Relaxed surfaces of BaSi2Al2O8 (P-3)

Miller indices refer to the conventional cell with roughly a = 5.3 Å, c = 7.8 Å. A slab's termination, or an adsorbate's site, needn't be the most stable one. Unless it was free, the lattice is the bulk crystal's, which may come from another functional.

A (0001) slab (8 Al, 4 Ba, 32 O and 8 Si atoms), relaxed in r2SCAN:
52
Lattice="5.2979 0 0 0 9.1762 0 0 0 31.4479" pbc="T T F"
Ba 0.001 0.012 8.614
O 1.232 2.194 9.495
O 4.06 2.195 9.494
O 5.296 4.526 9.474
O 1.309 7.018 9.503
O 3.998 7.023 9.507
O 2.649 9.155 9.491
Si 5.295 3.068 10.093
Si 2.652 7.643 10.131
Al 2.646 1.576 10.241
Al 0.004 6.07 10.183
O 5.292 3.042 11.693
O 2.652 7.665 11.717
O 2.64 1.523 11.936
O 0.009 6.121 11.896
Al 5.285 3.062 13.396
Al 2.661 7.644 13.423
Si 2.637 1.529 13.523
Si 0.012 6.118 13.482
O 2.3 0.045 14.119
O 4.09 1.981 14.112
O 1.521 2.565 14.109
O 4.937 4.644 14.082
O 1.475 6.53 14.088
O 4.219 7.176 14.09
Ba 5.287 0.016 15.735
Ba 2.66 4.572 15.713
O 1.128 2.023 17.339
O 3.857 2.607 17.336
O 0.349 4.543 17.329
O 3.728 6.589 17.358
O 1.174 7.234 17.359
O 3.01 9.121 17.366
Si 0.012 3.059 17.925
Al 5.286 6.12 18.025
Si 2.637 7.647 17.966
Al 2.661 1.526 18.052
O 0.008 3.065 19.512
O 2.64 7.643 19.552
O 5.295 6.1 19.731
O 2.654 1.547 19.755
Al 0.003 3.012 21.207
Si 5.295 6.121 21.317
Al 2.645 7.694 21.265
Si 2.652 1.52 21.355
O 1.34 6.746 21.945
O 3.948 6.741 21.941
O 2.651 0.062 21.974
O 1.417 2.394 21.953
O 3.887 2.393 21.954
O 0 4.609 21.957
Ba 2.648 4.576 22.834

A (0001) slab (4 Al, 2 Ba, 16 O and 4 Si atoms), relaxed in r2SCAN with the first 11 atoms held:
26
Lattice="5.2979 0 0 -2.6489 4.5881 0 0 0 29.8237" pbc="T T F"
Si 2.649 1.529 11.875
O 2.292 0.052 12.475
O 4.107 1.959 12.475
O 1.548 2.578 12.475
Ba 0 0 14.1
O 1.101 2.011 15.724
O -1.458 2.629 15.724
O 0.357 4.536 15.724
Si 0 3.059 16.324
Al 2.649 1.529 16.408
O 0 3.059 17.912
O -1.286 2.314 7.886
O 1.288 2.317 7.886
O -0.002 4.545 7.886
Si 0 3.059 8.465
Al 2.649 1.529 8.562
O 0 3.059 10.075
O 2.649 1.529 10.302
Al 0 3.059 11.744
O 2.649 1.529 18.142
Al 0 3.059 19.59
Si 2.649 1.529 19.709
O 2.358 0.045 20.349
O 4.08 2.02 20.349
O 1.509 2.523 20.349
Ba 0 0 21.72

A (01-11) slab (6 Al, 3 Ba, 24 O and 6 Si atoms), relaxed in r2SCAN:
39
Lattice="5.2979 0 0 -2.6489 9.07 0 0 0 26.6569" pbc="T T F"
O -1.048 6.458 8.032
O 2.695 3.665 8.39
Al 3.093 5.287 8.69
O 2.748 0.983 8.823
O 1.623 6.217 9.014
Ba 5.263 0.019 9.318
Si 0.028 6.37 9.26
Si 2.457 2.421 9.415
O -0.716 5.025 9.934
O 0.887 2.497 9.961
O -0.222 7.624 10.231
O 3.427 2.703 10.748
Al -0.308 3.49 10.741
Al 0.061 7.902 11.922
O 1.556 8.825 12.041
O 0.214 3.737 12.399
O -1.165 9.006 12.516
O 0.04 6.384 12.709
Si 2.685 8.736 13.215
Ba 2.649 2.321 13.328
Si -0.037 4.975 13.442
O 2.609 7.328 13.948
O 3.814 4.706 14.141
O -0.214 0.905 14.258
O 1.093 4.887 14.616
Al 2.587 5.81 14.735
Al 0.308 1.151 15.916
O 1.871 1.938 15.909
O 2.871 6.088 16.426
O 4.41 2.144 16.696
O -1.933 8.686 16.723
Si 2.841 2.22 17.242
Ba 0.035 4.623 17.339
Si 2.621 7.342 17.397
O 1.026 7.495 17.643
O 2.55 3.658 17.834
Al -0.444 8.425 17.966
O 2.603 0.977 18.267
O -1.601 7.253 18.625
